Relaxed structures: Fm-3m Al(111) on I4/mcm FeSn2(100)

15 cells of Al(111) on 3 of FeSn2(100), with [01-1] along [01-1]; the film is strained by +1.7% and −0.4% in the plane and −0.4% along its normal. The learned potential PET-MAD placed the film on the substrate, for up to three pairs of terminations. DFT then relaxed up to 6 Å on each side of the interface, with the rest of the substrate held and the rest of the film rigid, and the same atoms of each slab alone.

The interface (90 Al, 24 Fe and 48 Sn atoms), relaxed in r2SCAN+rVV10:
162
Lattice="5.2975 6.5547 0 -10.5951 6.5547 0 0 0 38.4" pbc="T T F"
Sn 0 2.221 6.56
Sn -2.649 4.334 6.56
Sn 2.649 4.334 6.56
Sn -5.297 8.776 6.56
Sn 0 8.776 6.56
Sn -2.649 10.888 6.56
Sn -5.297 5.498 7.724
Sn 0 5.498 7.724
Sn -7.946 7.611 7.724
Sn -2.649 7.611 7.724
Sn 2.649 7.611 7.724
Sn -5.298 12.053 7.724
Fe -3.973 3.277 8.78
Fe -1.324 3.277 8.78
Fe 1.324 3.277 8.78
Fe -6.622 9.832 8.78
Fe -3.973 9.832 8.78
Fe -1.324 9.832 8.78
Sn 0 1.056 9.837
Sn -7.946 5.498 9.837
Sn -2.649 5.498 9.837
Sn 2.649 5.498 9.837
Sn -5.297 7.611 9.837
Sn 0 7.611 9.837
Sn -2.649 2.221 11.002
Sn -5.297 4.334 11.002
Sn 0 4.334 11.002
Sn -7.946 8.776 11.002
Sn -2.649 8.776 11.002
Sn -5.297 10.888 11.002
Fe -9.271 6.555 12.058
Fe -6.622 6.555 12.058
Fe -3.973 6.555 12.058
Fe -1.324 6.555 12.058
Fe 1.324 6.555 12.058
Fe 3.973 6.555 12.058
Sn 0 2.221 13.114
Sn -2.649 4.334 13.114
Sn 2.649 4.334 13.114
Sn -5.297 8.776 13.114
Sn 0 8.776 13.114
Sn -2.649 10.888 13.114
Sn -5.3 5.515 14.294
Sn 0.008 5.515 14.29
Sn -7.941 7.604 14.303
Sn -2.656 7.606 14.295
Sn 2.648 7.596 14.295
Sn -5.296 12.059 14.299
Fe -3.977 3.277 15.347
Fe -1.297 3.291 15.333
Fe -1.347 9.827 15.34
Fe 1.344 3.298 15.366
Fe -6.612 9.835 15.371
Fe -3.987 9.819 15.386
Sn 0.045 1.104 16.388
Sn -7.97 5.463 16.416
Sn -2.646 5.483 16.385
Sn 2.672 5.508 16.444
Sn -5.3 7.607 16.45
Sn -0.033 7.633 16.392
Sn -2.578 2.299 17.558
Sn -5.374 4.25 17.568
Sn 0.043 4.349 17.655
Sn -7.892 8.837 17.68
Sn -2.741 8.777 17.743
Sn -5.301 10.882 17.711
Fe -4 6.385 18.533
Fe -6.645 6.515 18.476
Fe -1.335 6.549 18.483
Fe -9.25 6.604 18.468
Fe 4.024 6.634 18.455
Fe 1.34 6.695 18.524
Al -2.207 4.48 19.641
Al -0.446 8.658 19.599
Al -0.319 1.713 19.971
Al 1.337 3.754 20.114
Al -7.583 5.075 20.174
Al -6.6 9.933 20.219
Al -3.157 1.983 20.275
Al -4.829 4.695 20.278
Al -3.889 9.555 20.282
Al -5.473 7.384 20.41
Al -8.221 7.71 20.38
Al -5.031 12.172 20.395
Al 2.829 5.939 20.452
Al -0.021 6.138 20.518
Al -2.678 7.08 20.496
Al -0.456 3.311 22.329
Al -3.254 3.725 22.515
Al 0.243 8.095 22.522
Al -6.119 4.145 22.573
Al -9.993 7.234 22.623
Al 3.115 7.646 22.647
Al -8.188 9.369 22.617
Al -3.62 11.155 22.613
Al 1.343 5.4 22.704
Al -1.541 5.869 22.704
Al -4.338 6.321 22.677
Al -7.151 6.734 22.668
Al -2.552 8.572 22.655
Al -5.384 8.959 22.658
Al -6.434 11.545 22.66
Al 0.877 2.235 24.927
Al -1.948 2.672 24.927
Al -4.774 3.109 24.927
Al 2.643 4.42 24.927
Al -0.182 4.857 24.927
Al -3.008 5.294 24.927
Al -5.833 5.731 24.927
Al -8.659 6.168 24.927
Al 4.409 6.605 24.927
Al 1.583 7.042 24.927
Al -1.242 7.479 24.927
Al -4.067 7.916 24.927
Al -6.893 8.353 24.927
Al -2.301 10.101 24.927
Al -5.127 10.538 24.927
Al -0.653 1.653 27.215
Al 1.112 3.838 27.215
Al -1.713 4.275 27.215
Al -4.538 4.712 27.215
Al -7.364 5.149 27.215
Al 2.878 6.022 27.215
Al 0.053 6.46 27.215
Al -2.772 6.896 27.215
Al -5.598 7.333 27.215
Al -8.423 7.771 27.215
Al 1.819 8.644 27.215
Al -1.007 9.081 27.215
Al -3.832 9.518 27.215
Al -6.657 9.955 27.215
Al -4.891 12.14 27.215
Al -0.42 3.264 29.499
Al -3.245 3.701 29.499
Al -6.071 4.138 29.499
Al 1.346 5.449 29.499
Al -1.48 5.886 29.499
Al -4.305 6.323 29.499
Al -7.13 6.76 29.499
Al -9.956 7.197 29.499
Al 3.112 7.634 29.499
Al 0.286 8.071 29.499
Al -2.539 8.508 29.499
Al -5.364 8.945 29.499
Al -8.19 9.382 29.499
Al -3.599 11.13 29.499
Al -6.424 11.566 29.499
Al 0.868 2.248 31.808
Al -1.957 2.685 31.808
Al -4.782 3.122 31.808
Al 2.634 4.433 31.808
Al -0.191 4.87 31.808
Al -3.016 5.307 31.808
Al -5.842 5.744 31.808
Al -8.667 6.181 31.808
Al 4.4 6.618 31.808
Al 1.575 7.055 31.808
Al -1.251 7.492 31.808
Al -4.076 7.929 31.808
Al -6.901 8.366 31.808
Al -2.31 10.114 31.808
Al -5.135 10.551 31.808

The slab of I4/mcm FeSn2(100) alone (24 Fe and 48 Sn atoms), relaxed in r2SCAN+rVV10:
72
Lattice="5.2975 6.5547 0 -10.5951 6.5547 0 0 0 25.6" pbc="T T F"
Sn 0 2.221 6.774
Sn -2.649 4.334 6.774
Sn 2.649 4.334 6.774
Sn -5.297 8.776 6.774
Sn 0 8.776 6.774
Sn -2.649 10.888 6.774
Sn -5.297 5.498 7.938
Sn 0 5.498 7.938
Sn -7.946 7.611 7.938
Sn -2.649 7.611 7.938
Sn 2.649 7.611 7.938
Sn -5.298 12.053 7.938
Fe -3.973 3.277 8.995
Fe -1.324 3.277 8.995
Fe 1.324 3.277 8.995
Fe -6.622 9.832 8.995
Fe -3.973 9.832 8.995
Fe -1.324 9.832 8.995
Sn 0 1.056 10.051
Sn -7.946 5.498 10.051
Sn -2.649 5.498 10.051
Sn 2.649 5.498 10.051
Sn -5.297 7.611 10.051
Sn 0 7.611 10.051
Sn -2.649 2.221 11.216
Sn -5.297 4.334 11.216
Sn 0 4.334 11.216
Sn -7.946 8.776 11.216
Sn -2.649 8.776 11.216
Sn -5.297 10.888 11.216
Fe -9.271 6.555 12.272
Fe -6.622 6.555 12.272
Fe -3.973 6.555 12.272
Fe -1.324 6.555 12.272
Fe 1.324 6.555 12.272
Fe 3.973 6.555 12.272
Sn 0 2.221 13.328
Sn -2.649 4.334 13.328
Sn 2.649 4.334 13.328
Sn -5.297 8.776 13.328
Sn 0 8.776 13.328
Sn -2.649 10.888 13.328
Sn -5.293 5.511 14.516
Sn 0.005 5.511 14.516
Sn -7.949 7.589 14.53
Sn -2.651 7.589 14.53
Sn 2.647 7.589 14.53
Sn -5.293 12.066 14.516
Fe -3.974 3.274 15.585
Fe -1.324 3.276 15.582
Fe 1.323 3.274 15.585
Fe -6.621 9.83 15.582
Fe -3.974 9.828 15.585
Fe -1.324 9.83 15.582
Sn -0.011 1.147 16.577
Sn -7.936 5.393 16.59
Sn -2.639 5.393 16.59
Sn 2.659 5.393 16.59
Sn -5.308 7.702 16.577
Sn -0.011 7.702 16.577
Sn -2.655 2.317 17.961
Sn -5.297 4.247 17.959
Sn 0 4.247 17.959
Sn -7.953 8.871 17.961
Sn -2.655 8.871 17.961
Sn -5.297 10.802 17.959
Fe -9.28 6.537 18.566
Fe -6.616 6.544 18.578
Fe -3.982 6.537 18.566
Fe -1.319 6.544 18.578
Fe 1.315 6.537 18.566
Fe 3.979 6.544 18.578

The strained slab of Fm-3m Al(111) alone (90 Al atoms), relaxed in r2SCAN+rVV10:
90
Lattice="5.2975 6.5547 0 -10.5951 6.5547 0 0 0 25.6" pbc="T T F"
Al -0.715 1.675 6.986
Al 1.051 3.86 6.986
Al -1.775 4.297 6.986
Al -4.6 4.734 6.986
Al -7.425 5.171 6.986
Al 2.817 6.045 6.986
Al -0.009 6.482 6.986
Al -2.834 6.919 6.986
Al -5.66 7.356 6.986
Al -8.485 7.793 6.986
Al 1.757 8.666 6.986
Al -1.068 9.104 6.986
Al -3.894 9.54 6.986
Al -6.719 9.977 6.986
Al -4.953 12.162 6.986
Al -0.467 3.296 9.347
Al -3.292 3.733 9.347
Al -6.117 4.17 9.347
Al 1.299 5.481 9.347
Al -1.526 5.918 9.347
Al -4.352 6.355 9.347
Al -7.177 6.792 9.347
Al -10.002 7.229 9.347
Al 3.065 7.665 9.347
Al 0.24 8.102 9.347
Al -2.586 8.54 9.347
Al -5.411 8.976 9.347
Al -8.236 9.413 9.347
Al -3.645 11.161 9.347
Al -6.471 11.598 9.347
Al 0.845 2.273 11.656
Al -1.98 2.71 11.656
Al -4.806 3.147 11.656
Al 2.611 4.458 11.656
Al -0.215 4.895 11.656
Al -3.04 5.332 11.656
Al -5.865 5.769 11.656
Al -8.691 6.206 11.656
Al 4.377 6.643 11.656
Al 1.551 7.08 11.656
Al -1.274 7.517 11.656
Al -4.099 7.954 11.656
Al -6.925 8.391 11.656
Al -2.334 10.139 11.656
Al -5.159 10.576 11.656
Al -0.685 1.69 13.944
Al 1.08 3.875 13.944
Al -1.745 4.312 13.944
Al -4.57 4.749 13.944
Al -7.396 5.186 13.944
Al 2.846 6.06 13.944
Al 0.021 6.497 13.944
Al -2.804 6.934 13.944
Al -5.63 7.371 13.944
Al -8.455 7.808 13.944
Al 1.787 8.682 13.944
Al -1.039 9.119 13.944
Al -3.864 9.556 13.944
Al -6.689 9.993 13.944
Al -4.924 12.178 13.944
Al -0.452 3.301 16.229
Al -3.278 3.739 16.229
Al -6.103 4.175 16.229
Al 1.314 5.486 16.229
Al -1.512 5.923 16.229
Al -4.337 6.36 16.229
Al -7.162 6.797 16.229
Al -9.988 7.234 16.229
Al 3.079 7.671 16.229
Al 0.254 8.108 16.229
Al -2.571 8.545 16.229
Al -5.397 8.982 16.229
Al -8.222 9.419 16.229
Al -3.631 11.167 16.229
Al -6.456 11.604 16.229
Al 0.836 2.286 18.537
Al -1.989 2.723 18.537
Al -4.814 3.16 18.537
Al 2.602 4.471 18.537
Al -0.223 4.908 18.537
Al -3.049 5.345 18.537
Al -5.874 5.782 18.537
Al -8.699 6.219 18.537
Al 4.368 6.656 18.537
Al 1.543 7.093 18.537
Al -1.283 7.53 18.537
Al -4.108 7.967 18.537
Al -6.933 8.404 18.537
Al -2.342 10.152 18.537
Al -5.168 10.589 18.537
